Relaxed surfaces of Ga2O3 (R-3c)

Miller indices refer to the conventional cell with roughly a = 5.0 Å, c = 13.5 Å. A slab's termination, or an adsorbate's site, needn't be the most stable one. Unless it was free, the lattice is the bulk crystal's, which may come from another functional.

A (0001) slab with H added as an adsorbate (8 Ga, 1 H and 12 O atoms, net moment 1 μB), relaxed in r2SCAN with the first 11 atoms held:
21
Lattice="4.9846 0 0 -2.4923 4.3168 0 0 0 22.3086" pbc="T T F"
Ga 0 0 6.445
O 1.769 0.065 6.528
O 4.044 1.499 6.528
O 1.664 2.752 6.528
Ga 0 2.878 7.398
Ga 2.492 1.439 7.777
O 0.767 1.535 8.764
O -1.546 2.885 8.764
O 0.78 4.213 8.764
Ga 0 0 9.665
Ga 0 2.878 10.143
O -0.74 1.311 11.043
O 1.712 2.95 11.016
O -0.983 4.316 11.023
Ga 2.523 1.416 11.911
Ga 2.397 4.244 12.402
O 3.195 0.095 13.213
O 3.164 2.779 13.237
O 0.827 1.405 13.362
Ga -0.162 2.975 14.029
H 1.434 1.141 14.069

A (0001) slab (8 Ga and 12 O atoms), relaxed in r2SCAN with the first 11 atoms held:
20
Lattice="4.9846 0 0 -2.4923 4.3168 0 0 0 22.3086" pbc="T T F"
Ga 0 0 6.445
O 1.769 0.065 6.528
O 4.044 1.499 6.528
O 1.664 2.752 6.528
Ga 0 2.878 7.398
Ga 2.492 1.439 7.777
O 0.767 1.535 8.764
O -1.546 2.885 8.764
O 0.78 4.213 8.764
Ga 0 0 9.665
Ga 0 2.878 10.143
O -0.768 1.342 11.045
O 1.712 2.981 11.045
O -0.948 4.31 11.044
Ga 2.492 1.439 12.031
Ga 0.001 0.001 12.413
O 3.321 0.126 13.283
O 0.941 1.379 13.285
O 3.216 2.813 13.283
Ga 0.001 2.878 13.371
